Relaxed structures from a DFT study of an adlayer of MeCp on Ir(111)

They can include metastable forms and reference structures, such as a clean host or a free molecule. Learned potentials proposed many of the starting structures, and made any amorphous part.

A slab (C12H14Ir96), relaxed in rev-vdW-DF2 with the first 64 atoms held:
122
Lattice="10.9144 0 0 -5.4572 9.4522 0 0 0 30" pbc="T T F"
Ir 1.364 0.788 6
Ir 4.093 0.788 6
Ir 6.822 0.788 6
Ir 9.55 0.788 6
Ir 0 3.151 6
Ir 2.729 3.151 6
Ir 5.457 3.151 6
Ir 8.186 3.151 6
Ir -1.364 5.514 6
Ir 1.364 5.514 6
Ir 4.093 5.514 6
Ir 6.822 5.514 6
Ir -2.729 7.877 6
Ir 0 7.877 6
Ir 2.729 7.877 6
Ir 5.457 7.877 6
Ir 0 0 8.228
Ir 2.729 0 8.228
Ir 5.457 0 8.228
Ir 8.186 0 8.228
Ir -1.364 2.363 8.228
Ir 1.364 2.363 8.228
Ir 4.093 2.363 8.228
Ir 6.822 2.363 8.228
Ir -2.729 4.726 8.228
Ir 0 4.726 8.228
Ir 2.729 4.726 8.228
Ir 5.457 4.726 8.228
Ir -4.093 7.089 8.228
Ir -1.364 7.089 8.228
Ir 1.364 7.089 8.228
Ir 4.093 7.089 8.228
Ir 0 1.575 10.456
Ir 2.729 1.575 10.456
Ir 5.457 1.575 10.456
Ir 8.186 1.575 10.456
Ir -1.364 3.938 10.456
Ir 1.364 3.938 10.456
Ir 4.093 3.938 10.456
Ir 6.822 3.938 10.456
Ir -2.729 6.301 10.456
Ir 0 6.301 10.456
Ir 2.729 6.301 10.456
Ir 5.457 6.301 10.456
Ir -4.093 8.665 10.456
Ir -1.364 8.665 10.456
Ir 1.364 8.665 10.456
Ir 4.093 8.665 10.456
Ir 1.364 0.788 12.684
Ir 4.093 0.788 12.684
Ir 6.822 0.788 12.684
Ir 9.55 0.788 12.684
Ir 0 3.151 12.684
Ir 2.729 3.151 12.684
Ir 5.457 3.151 12.684
Ir 8.186 3.151 12.684
Ir -1.364 5.514 12.684
Ir 1.364 5.514 12.684
Ir 4.093 5.514 12.684
Ir 6.822 5.514 12.684
Ir -2.729 7.877 12.684
Ir 0 7.877 12.684
Ir 2.729 7.877 12.684
Ir 5.457 7.877 12.684
Ir 5.466 0.003 14.908
Ir 8.184 -0.001 14.919
Ir 9.527 2.345 14.932
Ir 1.369 2.354 14.884
Ir 4.106 2.354 14.896
Ir 6.83 2.352 14.905
Ir -2.715 4.739 14.913
Ir 0.004 4.727 14.885
Ir 2.735 4.726 14.883
Ir 5.476 4.73 14.9
Ir -4.084 7.087 14.91
Ir -1.37 7.081 14.9
Ir 1.368 7.121 14.931
Ir 4.107 7.094 14.894
Ir -5.444 9.442 14.903
Ir -2.739 9.429 14.915
Ir 6.84 3.933 17.035
Ir 4.124 8.646 17.035
Ir -1.351 8.651 17.031
Ir 0.044 1.593 17.066
Ir 2.737 1.589 17.055
Ir 5.445 1.59 17.124
Ir -1.315 3.929 17.074
Ir 1.387 3.93 17.072
Ir 4.096 3.929 17.063
Ir 0.031 6.265 17.07
Ir 2.743 6.261 17.056
Ir 5.447 6.266 17.137
Ir 8.239 1.575 17.277
Ir -2.676 6.274 17.292
Ir 1.376 8.611 17.285
Ir -4.085 8.689 17.303
C 5.966 1.336 19.171
C 5.965 6.512 19.18
C 8.288 0.755 19.308
C 7.364 1.857 19.259
C 7.368 5.997 19.27
C -2.629 7.104 19.325
C 6.106 7.995 19.27
C 2.043 8.93 19.346
C 0.656 9.308 19.255
C -3.422 8.377 19.363
H 7.585 2.836 19.684
H 7.59 5.02 19.701
H 5.313 8.616 19.69
H -0.135 8.677 19.666
H 3.438 0.518 19.832
H 9.274 0.828 19.771
H 5.21 1.818 19.803
H 5.215 6.028 19.818
H -1.642 7.036 19.786
H 3.442 7.331 19.811
H 1.74 0.914 20.136
H 1.744 6.946 20.128
C 2.483 0.105 20.183
C 2.492 7.751 20.167
H 2.622 8.063 21.221
H -2.854 9.249 21.238

A slab (C18H21Ir96), relaxed in rev-vdW-DF2 with the first 64 atoms held:
135
Lattice="10.9144 0 0 -5.4572 9.4522 0 0 0 30" pbc="T T F"
Ir 1.364 0.788 6
Ir 4.093 0.788 6
Ir 6.822 0.788 6
Ir 9.55 0.788 6
Ir 0 3.151 6
Ir 2.729 3.151 6
Ir 5.457 3.151 6
Ir 8.186 3.151 6
Ir -1.364 5.514 6
Ir 1.364 5.514 6
Ir 4.093 5.514 6
Ir 6.822 5.514 6
Ir -2.729 7.877 6
Ir 0 7.877 6
Ir 2.729 7.877 6
Ir 5.457 7.877 6
Ir 0 0 8.228
Ir 2.729 0 8.228
Ir 5.457 0 8.228
Ir 8.186 0 8.228
Ir -1.364 2.363 8.228
Ir 1.364 2.363 8.228
Ir 4.093 2.363 8.228
Ir 6.822 2.363 8.228
Ir -2.729 4.726 8.228
Ir 0 4.726 8.228
Ir 2.729 4.726 8.228
Ir 5.457 4.726 8.228
Ir -4.093 7.089 8.228
Ir -1.364 7.089 8.228
Ir 1.364 7.089 8.228
Ir 4.093 7.089 8.228
Ir 0 1.575 10.456
Ir 2.729 1.575 10.456
Ir 5.457 1.575 10.456
Ir 8.186 1.575 10.456
Ir -1.364 3.938 10.456
Ir 1.364 3.938 10.456
Ir 4.093 3.938 10.456
Ir 6.822 3.938 10.456
Ir -2.729 6.301 10.456
Ir 0 6.301 10.456
Ir 2.729 6.301 10.456
Ir 5.457 6.301 10.456
Ir -4.093 8.665 10.456
Ir -1.364 8.665 10.456
Ir 1.364 8.665 10.456
Ir 4.093 8.665 10.456
Ir 1.364 0.788 12.684
Ir 4.093 0.788 12.684
Ir 6.822 0.788 12.684
Ir 9.55 0.788 12.684
Ir 0 3.151 12.684
Ir 2.729 3.151 12.684
Ir 5.457 3.151 12.684
Ir 8.186 3.151 12.684
Ir -1.364 5.514 12.684
Ir 1.364 5.514 12.684
Ir 4.093 5.514 12.684
Ir 6.822 5.514 12.684
Ir -2.729 7.877 12.684
Ir 0 7.877 12.684
Ir 2.729 7.877 12.684
Ir 5.457 7.877 12.684
Ir 0.023 0.004 14.919
Ir 5.457 0.008 14.909
Ir 8.184 0.004 14.903
Ir 4.098 2.342 14.927
Ir 6.825 2.346 14.901
Ir 9.552 2.341 14.925
Ir 1.37 2.362 14.912
Ir -2.721 4.728 14.882
Ir 0.019 4.723 14.89
Ir 2.719 4.711 14.892
Ir 5.451 4.735 14.893
Ir -4.088 7.099 14.906
Ir -1.377 7.103 14.893
Ir 1.369 7.103 14.886
Ir 4.117 7.095 14.898
Ir 2.717 0.023 14.956
Ir 6.833 3.945 17.006
Ir -1.363 3.965 17.023
Ir 4.093 3.956 17.023
Ir 0.01 6.33 17.05
Ir 2.719 6.32 17.033
Ir -1.345 8.652 17.047
Ir 4.096 8.653 17.035
Ir 0.009 1.586 17.124
Ir -2.684 6.254 17.139
Ir 5.457 1.6 17.247
Ir 8.222 1.589 17.237
Ir 5.432 6.258 17.248
Ir 1.373 8.632 17.156
Ir 2.736 1.587 17.328
Ir 1.355 4.006 17.252
Ir -4.079 8.626 17.264
C 8.035 0.699 19.218
C 5.671 0.775 19.229
C 0.453 1.987 19.172
C 0.61 3.471 19.225
C 6.279 5.872 19.22
C -3.225 6.393 19.189
C -3.389 7.873 19.227
C 1.367 9.267 19.209
C 1.856 1.47 19.304
C 6.159 2.127 19.262
C 7.647 2.081 19.26
C 2.776 2.56 19.317
C 2.005 3.824 19.323
C 5.351 6.972 19.285
C 6.131 8.228 19.296
H 8.973 0.321 19.631
H -0.178 4.118 19.616
H 6.065 4.889 19.642
H -2.564 8.46 19.635
H 4.723 0.468 19.68
H 8.243 2.87 19.718
H 5.623 2.958 19.72
H 4.362 6.929 19.736
H -0.307 1.567 19.847
H 3.741 2.511 19.818
H -5.183 9.107 19.795
H 2.075 0.568 19.858
H 2.015 5.897 19.867
H 3.6 5.092 19.986
H -2.189 4.735 20.124
C 2.52 4.967 20.137
H -1.263 6.251 20.093
C -2.271 5.827 20.22
H 0.538 7.502 20.172
C 1.336 8.243 20.323
H 2.296 7.718 20.393
H 2.342 4.769 21.211
H -2.623 6.055 21.245
H 1.162 8.748 21.293

A slab (C18H21Ir96), relaxed in rev-vdW-DF2 with the first 64 atoms held:
135
Lattice="10.9144 0 0 -5.4572 9.4522 0 0 0 30" pbc="T T F"
Ir 1.364 0.788 6
Ir 4.093 0.788 6
Ir 6.822 0.788 6
Ir 9.55 0.788 6
Ir 0 3.151 6
Ir 2.729 3.151 6
Ir 5.457 3.151 6
Ir 8.186 3.151 6
Ir -1.364 5.514 6
Ir 1.364 5.514 6
Ir 4.093 5.514 6
Ir 6.822 5.514 6
Ir -2.729 7.877 6
Ir 0 7.877 6
Ir 2.729 7.877 6
Ir 5.457 7.877 6
Ir 0 0 8.228
Ir 2.729 0 8.228
Ir 5.457 0 8.228
Ir 8.186 0 8.228
Ir -1.364 2.363 8.228
Ir 1.364 2.363 8.228
Ir 4.093 2.363 8.228
Ir 6.822 2.363 8.228
Ir -2.729 4.726 8.228
Ir 0 4.726 8.228
Ir 2.729 4.726 8.228
Ir 5.457 4.726 8.228
Ir -4.093 7.089 8.228
Ir -1.364 7.089 8.228
Ir 1.364 7.089 8.228
Ir 4.093 7.089 8.228
Ir 0 1.575 10.456
Ir 2.729 1.575 10.456
Ir 5.457 1.575 10.456
Ir 8.186 1.575 10.456
Ir -1.364 3.938 10.456
Ir 1.364 3.938 10.456
Ir 4.093 3.938 10.456
Ir 6.822 3.938 10.456
Ir -2.729 6.301 10.456
Ir 0 6.301 10.456
Ir 2.729 6.301 10.456
Ir 5.457 6.301 10.456
Ir -4.093 8.665 10.456
Ir -1.364 8.665 10.456
Ir 1.364 8.665 10.456
Ir 4.093 8.665 10.456
Ir 1.364 0.788 12.684
Ir 4.093 0.788 12.684
Ir 6.822 0.788 12.684
Ir 9.55 0.788 12.684
Ir 0 3.151 12.684
Ir 2.729 3.151 12.684
Ir 5.457 3.151 12.684
Ir 8.186 3.151 12.684
Ir -1.364 5.514 12.684
Ir 1.364 5.514 12.684
Ir 4.093 5.514 12.684
Ir 6.822 5.514 12.684
Ir -2.729 7.877 12.684
Ir 0 7.877 12.684
Ir 2.729 7.877 12.684
Ir 5.457 7.877 12.684
Ir 2.726 0.024 14.93
Ir 5.471 0.003 14.911
Ir 4.112 2.348 14.938
Ir 9.532 2.343 14.906
Ir 1.378 2.368 14.908
Ir 6.822 2.35 14.903
Ir 0.012 4.722 14.889
Ir 2.734 4.714 14.903
Ir 5.459 4.745 14.899
Ir 8.174 4.742 14.877
Ir -4.092 7.098 14.908
Ir -1.369 7.105 14.894
Ir 1.385 7.078 14.911
Ir 4.098 7.068 14.923
Ir -5.443 9.435 14.897
Ir 2.723 9.441 14.905
Ir -0.007 1.552 17.028
Ir -1.4 3.953 17.028
Ir 6.844 3.956 17.017
Ir -0.022 6.33 17.04
Ir 4.098 8.646 17.038
Ir -1.351 8.681 17.037
Ir 4.142 3.943 17.057
Ir -2.68 6.291 17.142
Ir 1.378 8.619 17.14
Ir 2.728 1.657 17.21
Ir 1.218 3.941 17.198
Ir 2.739 6.249 17.187
Ir 5.468 1.581 17.279
Ir 8.241 1.575 17.251
Ir 5.477 6.312 17.289
Ir -4.057 8.706 17.264
C 3.623 3.999 19.07
C 2.755 5.239 19.131
C 8.072 0.648 19.225
C 5.705 0.692 19.24
C 2.752 2.752 19.167
C 1.388 4.711 19.247
C 6.38 6.043 19.247
C -3.136 6.588 19.198
C -3.325 8.078 19.235
C 1.412 9.199 19.207
C 6.177 2.046 19.289
C 7.66 2.024 19.281
C 1.372 3.282 19.314
C 5.432 7.125 19.307
C -4.723 8.4 19.309
H -0.054 1.651 19.454
H 9.015 0.284 19.638
H 0.55 5.311 19.601
H -2.545 8.723 19.647
H 4.762 0.374 19.691
H 8.24 2.825 19.738
H 6.203 5.058 19.685
H 5.64 2.846 19.787
H 4.478 4.042 19.751
H 4.457 7.066 19.783
H -5.114 9.287 19.802
H 3.065 1.978 19.89
H 3.045 5.978 19.885
C 0.277 2.542 20.018
H -2.047 4.936 20.078
H -1.191 6.492 20.131
H -0.601 3.186 20.155
C -2.178 6.019 20.222
H 0.575 7.439 20.162
C 1.388 8.162 20.308
H 2.335 7.612 20.358
H 0.633 2.211 21.012
H -2.553 6.194 21.249
H 1.237 8.657 21.287

A slab (C18H21Ir96), relaxed in rev-vdW-DF2 with the first 64 atoms held:
135
Lattice="10.9144 0 0 -5.4572 9.4522 0 0 0 30" pbc="T T F"
Ir 1.364 0.788 6
Ir 4.093 0.788 6
Ir 6.822 0.788 6
Ir 9.55 0.788 6
Ir 0 3.151 6
Ir 2.729 3.151 6
Ir 5.457 3.151 6
Ir 8.186 3.151 6
Ir -1.364 5.514 6
Ir 1.364 5.514 6
Ir 4.093 5.514 6
Ir 6.822 5.514 6
Ir -2.729 7.877 6
Ir 0 7.877 6
Ir 2.729 7.877 6
Ir 5.457 7.877 6
Ir 0 0 8.228
Ir 2.729 0 8.228
Ir 5.457 0 8.228
Ir 8.186 0 8.228
Ir -1.364 2.363 8.228
Ir 1.364 2.363 8.228
Ir 4.093 2.363 8.228
Ir 6.822 2.363 8.228
Ir -2.729 4.726 8.228
Ir 0 4.726 8.228
Ir 2.729 4.726 8.228
Ir 5.457 4.726 8.228
Ir -4.093 7.089 8.228
Ir -1.364 7.089 8.228
Ir 1.364 7.089 8.228
Ir 4.093 7.089 8.228
Ir 0 1.575 10.456
Ir 2.729 1.575 10.456
Ir 5.457 1.575 10.456
Ir 8.186 1.575 10.456
Ir -1.364 3.938 10.456
Ir 1.364 3.938 10.456
Ir 4.093 3.938 10.456
Ir 6.822 3.938 10.456
Ir -2.729 6.301 10.456
Ir 0 6.301 10.456
Ir 2.729 6.301 10.456
Ir 5.457 6.301 10.456
Ir -4.093 8.665 10.456
Ir -1.364 8.665 10.456
Ir 1.364 8.665 10.456
Ir 4.093 8.665 10.456
Ir 1.364 0.788 12.684
Ir 4.093 0.788 12.684
Ir 6.822 0.788 12.684
Ir 9.55 0.788 12.684
Ir 0 3.151 12.684
Ir 2.729 3.151 12.684
Ir 5.457 3.151 12.684
Ir 8.186 3.151 12.684
Ir -1.364 5.514 12.684
Ir 1.364 5.514 12.684
Ir 4.093 5.514 12.684
Ir 6.822 5.514 12.684
Ir -2.729 7.877 12.684
Ir 0 7.877 12.684
Ir 2.729 7.877 12.684
Ir 5.457 7.877 12.684
Ir 2.739 0.006 14.905
Ir 5.47 0.004 14.919
Ir 8.181 0 14.883
Ir -1.363 2.362 14.875
Ir 1.396 2.37 14.899
Ir 6.817 2.356 14.902
Ir 0.016 4.712 14.899
Ir 2.732 4.707 14.903
Ir 5.443 4.717 14.937
Ir -2.744 4.753 14.908
Ir -4.091 7.084 14.903
Ir -1.376 7.086 14.897
Ir 1.376 7.106 14.922
Ir 4.108 7.059 14.894
Ir -5.449 9.438 14.881
Ir 4.116 2.359 14.968
Ir -0.018 1.551 17.009
Ir -1.383 3.927 17.039
Ir 6.832 3.933 17.038
Ir -0.008 6.294 17.04
Ir 2.733 6.303 17.04
Ir -1.357 8.653 17.03
Ir 4.11 8.652 17.017
Ir 2.729 1.569 17.146
Ir 8.23 1.583 17.075
Ir -4.111 8.699 17.107
Ir 5.486 1.54 17.302
Ir 1.265 3.926 17.253
Ir 4.076 3.957 17.286
Ir -2.686 6.298 17.296
Ir 5.47 6.299 17.294
Ir 1.399 8.598 17.277
C 7.886 1.255 19.128
C 6.51 1.794 19.243
C 2.662 2.228 19.186
C -2.924 7.376 19.242
C -4.159 8.199 19.16
C 2.266 9.235 19.21
C 5.563 0.713 19.333
C 1.402 3.025 19.285
C 3.763 3.245 19.289
C 1.726 4.426 19.281
C 3.195 4.564 19.278
C 6.182 5.88 19.318
C 5.634 7.211 19.264
C -3.242 5.974 19.362
C 0.877 8.881 19.358
H -0.057 1.461 19.619
H -2.004 7.807 19.63
H 3.058 8.596 19.604
H 6.37 2.791 19.657
H 1.081 5.184 19.72
H 3.675 5.434 19.727
H -0.212 7.023 19.703
H 4.679 7.483 19.716
H 8.661 1.71 19.751
H 5.685 5.038 19.801
H -4.208 9.09 19.799
H 4.605 0.778 19.85
H 2.716 1.358 19.859
H 4.662 3.03 19.855
H -0.651 3.111 19.932
H 8.262 3.98 19.944
C 0.222 2.455 20.012
C -2.472 5.024 20.235
H -1.392 5.21 20.169
C 0.466 7.717 20.223
H 1.356 7.145 20.524
H 0.485 2.338 21.081
H -0.031 8.074 21.143
H -2.782 5.149 21.291

A slab (C18H21Ir96), relaxed in rev-vdW-DF2 with the first 64 atoms held:
135
Lattice="10.9144 0 0 -5.4572 9.4522 0 0 0 30" pbc="T T F"
Ir 1.364 0.788 6
Ir 4.093 0.788 6
Ir 6.822 0.788 6
Ir 9.55 0.788 6
Ir 0 3.151 6
Ir 2.729 3.151 6
Ir 5.457 3.151 6
Ir 8.186 3.151 6
Ir -1.364 5.514 6
Ir 1.364 5.514 6
Ir 4.093 5.514 6
Ir 6.822 5.514 6
Ir -2.729 7.877 6
Ir 0 7.877 6
Ir 2.729 7.877 6
Ir 5.457 7.877 6
Ir 0 0 8.228
Ir 2.729 0 8.228
Ir 5.457 0 8.228
Ir 8.186 0 8.228
Ir -1.364 2.363 8.228
Ir 1.364 2.363 8.228
Ir 4.093 2.363 8.228
Ir 6.822 2.363 8.228
Ir -2.729 4.726 8.228
Ir 0 4.726 8.228
Ir 2.729 4.726 8.228
Ir 5.457 4.726 8.228
Ir -4.093 7.089 8.228
Ir -1.364 7.089 8.228
Ir 1.364 7.089 8.228
Ir 4.093 7.089 8.228
Ir 0 1.575 10.456
Ir 2.729 1.575 10.456
Ir 5.457 1.575 10.456
Ir 8.186 1.575 10.456
Ir -1.364 3.938 10.456
Ir 1.364 3.938 10.456
Ir 4.093 3.938 10.456
Ir 6.822 3.938 10.456
Ir -2.729 6.301 10.456
Ir 0 6.301 10.456
Ir 2.729 6.301 10.456
Ir 5.457 6.301 10.456
Ir -4.093 8.665 10.456
Ir -1.364 8.665 10.456
Ir 1.364 8.665 10.456
Ir 4.093 8.665 10.456
Ir 1.364 0.788 12.684
Ir 4.093 0.788 12.684
Ir 6.822 0.788 12.684
Ir 9.55 0.788 12.684
Ir 0 3.151 12.684
Ir 2.729 3.151 12.684
Ir 5.457 3.151 12.684
Ir 8.186 3.151 12.684
Ir -1.364 5.514 12.684
Ir 1.364 5.514 12.684
Ir 4.093 5.514 12.684
Ir 6.822 5.514 12.684
Ir -2.729 7.877 12.684
Ir 0 7.877 12.684
Ir 2.729 7.877 12.684
Ir 5.457 7.877 12.684
Ir 5.463 0.022 14.918
Ir 8.206 0.006 14.89
Ir 1.353 2.347 14.889
Ir 4.098 2.366 14.893
Ir 6.819 2.363 14.917
Ir -0.014 4.723 14.882
Ir 2.742 4.714 14.902
Ir 5.471 4.713 14.904
Ir -4.056 7.082 14.949
Ir -1.361 7.068 14.89
Ir 1.364 7.087 14.88
Ir 4.115 7.101 14.889
Ir -5.45 9.449 14.913
Ir -2.734 9.436 14.88
Ir -1.344 2.376 14.957
Ir 8.19 4.716 14.957
Ir 8.175 1.545 17.05
Ir 2.719 1.55 17.007
Ir 1.365 3.934 17.016
Ir 2.729 6.316 17.041
Ir 5.449 6.293 17.032
Ir -1.344 8.658 17.028
Ir 6.773 3.898 17.145
Ir 0.051 6.31 17.075
Ir 1.378 8.65 17.055
Ir 4.026 3.979 17.221
Ir -4.066 8.628 17.24
Ir 4.057 8.633 17.179
Ir 5.43 1.517 17.296
Ir 0.004 1.561 17.284
Ir -1.354 3.912 17.276
Ir -2.713 6.288 17.285
C 4.427 1.91 19.24
C 3.761 3.239 19.228
C 6.125 3.582 19.194
C 4.791 4.241 19.226
C -0.49 4.57 19.211
C -0.252 6.043 19.154
C -1.616 6.641 19.226
C 6.031 8.329 19.213
C 4.643 8.894 19.222
C 10.326 0.932 19.268
C 0.82 1.222 19.29
C 5.852 2.113 19.315
C -1.89 4.301 19.326
C -2.607 5.615 19.334
C -3.908 9.38 19.27
H 0.282 3.909 19.61
H 4.654 5.246 19.628
H 6.202 7.335 19.629
H -1.745 7.654 19.612
H 3.962 1.042 19.707
H 9.596 1.59 19.738
H 2.771 3.399 19.653
H -2.928 9.269 19.732
H 7.743 1.23 19.848
H 1.25 2.102 19.767
H 8.634 3.424 19.839
H 6.829 3.957 19.937
H 7.371 5.759 19.871
H 1.759 6.102 19.929
H 0.915 7.66 19.961
C 0.784 6.58 20.109
H 6.33 0.233 20.231
C 6.706 1.264 20.203
H 3.757 7.196 20.214
C 3.779 8.292 20.31
H 2.747 8.645 20.265
H 6.701 1.67 21.233
H 0.484 6.396 21.16
H 4.193 8.543 21.307

A slab (C24H28Ir96), relaxed in rev-vdW-DF2 with the first 64 atoms held:
148
Lattice="10.9144 0 0 -5.4572 9.4522 0 0 0 30" pbc="T T F"
Ir 1.364 0.788 6
Ir 4.093 0.788 6
Ir 6.822 0.788 6
Ir 9.55 0.788 6
Ir 0 3.151 6
Ir 2.729 3.151 6
Ir 5.457 3.151 6
Ir 8.186 3.151 6
Ir -1.364 5.514 6
Ir 1.364 5.514 6
Ir 4.093 5.514 6
Ir 6.822 5.514 6
Ir -2.729 7.877 6
Ir 0 7.877 6
Ir 2.729 7.877 6
Ir 5.457 7.877 6
Ir 0 0 8.228
Ir 2.729 0 8.228
Ir 5.457 0 8.228
Ir 8.186 0 8.228
Ir -1.364 2.363 8.228
Ir 1.364 2.363 8.228
Ir 4.093 2.363 8.228
Ir 6.822 2.363 8.228
Ir -2.729 4.726 8.228
Ir 0 4.726 8.228
Ir 2.729 4.726 8.228
Ir 5.457 4.726 8.228
Ir -4.093 7.089 8.228
Ir -1.364 7.089 8.228
Ir 1.364 7.089 8.228
Ir 4.093 7.089 8.228
Ir 0 1.575 10.456
Ir 2.729 1.575 10.456
Ir 5.457 1.575 10.456
Ir 8.186 1.575 10.456
Ir -1.364 3.938 10.456
Ir 1.364 3.938 10.456
Ir 4.093 3.938 10.456
Ir 6.822 3.938 10.456
Ir -2.729 6.301 10.456
Ir 0 6.301 10.456
Ir 2.729 6.301 10.456
Ir 5.457 6.301 10.456
Ir -4.093 8.665 10.456
Ir -1.364 8.665 10.456
Ir 1.364 8.665 10.456
Ir 4.093 8.665 10.456
Ir 1.364 0.788 12.684
Ir 4.093 0.788 12.684
Ir 6.822 0.788 12.684
Ir 9.55 0.788 12.684
Ir 0 3.151 12.684
Ir 2.729 3.151 12.684
Ir 5.457 3.151 12.684
Ir 8.186 3.151 12.684
Ir -1.364 5.514 12.684
Ir 1.364 5.514 12.684
Ir 4.093 5.514 12.684
Ir 6.822 5.514 12.684
Ir -2.729 7.877 12.684
Ir 0 7.877 12.684
Ir 2.729 7.877 12.684
Ir 5.457 7.877 12.684
Ir 0.017 0.01 14.901
Ir 2.729 0.028 14.947
Ir -1.363 2.363 14.919
Ir 1.352 2.357 14.897
Ir 4.093 2.361 14.922
Ir 6.832 2.351 14.884
Ir -2.704 4.719 14.886
Ir 2.737 4.714 14.883
Ir 5.473 4.737 14.914
Ir -4.081 7.09 14.908
Ir -1.342 7.087 14.891
Ir 1.361 7.087 14.921
Ir 4.105 7.085 14.883
Ir 0 9.438 14.886
Ir 2.715 9.44 14.921
Ir 0.014 4.74 14.965
Ir 5.501 1.575 17.041
Ir -2.709 6.258 17.025
Ir 2.781 6.282 17.035
Ir 4.123 8.629 17.024
Ir -0.019 1.561 17.137
Ir 1.385 3.92 17.055
Ir 4.183 3.93 17.096
Ir 6.867 3.916 17.053
Ir -1.363 8.641 17.058
Ir -4.093 8.659 17.103
Ir 8.185 1.536 17.152
Ir -1.379 3.941 17.199
Ir 5.475 6.321 17.18
Ir 1.395 8.646 17.235
Ir 2.769 1.549 17.288
Ir 0.047 6.234 17.359
C 2.535 3.028 18.957
C -0.716 1.937 19.095
H 1.532 3.519 19.075
C -0.934 8.425 19.096
C 8.845 1.292 19.216
C 3.763 3.822 19.193
C 0.415 9.044 19.174
C -1.053 3.398 19.296
C 5.683 6.599 19.318
C -0.695 6.969 19.262
C 1.41 8.017 19.295
H 3.653 4.881 19.422
C 0.706 6.705 19.447
H -3.133 7.452 19.401
H 8.847 0.228 19.458
H 6.007 0.62 19.506
H 5.981 5.557 19.526
C 2.736 1.727 19.57
H -0.25 4.047 19.638
H -1.445 6.317 19.704
C -4.179 7.591 19.65
H -1.746 8.875 19.665
H 1.912 1.068 19.828
H 0.032 1.535 19.806
H 2.377 8.168 19.765
C 8.037 2.19 20.034
C 4.545 3.044 20.141
C 8.631 3.42 20.112
C 4.544 7.039 20.137
H 3.588 6.53 20.188
H 2.049 5.179 20.331
C 3.925 1.857 20.428
H -3.058 5.425 20.365
H 7.099 1.92 20.519
H 5.442 3.421 20.632
C 1.175 5.796 20.561
C -4.659 8.448 20.623
H 0.376 5.136 20.916
C 4.892 8.114 20.925
C 8.17 4.556 20.96
H -4.09 9.216 21.148
H 1.451 6.438 21.417
H -1.021 9.402 21.407
C 4.25 1.01 21.625
H 7.316 4.263 21.589
H -1.94 4.901 21.631
H 9.443 0.421 21.803
H 3.05 8.375 22.026
C 4.068 8.787 21.979
H 5.133 1.41 22.146
H 3.409 1.04 22.34
H 4.527 8.656 22.973
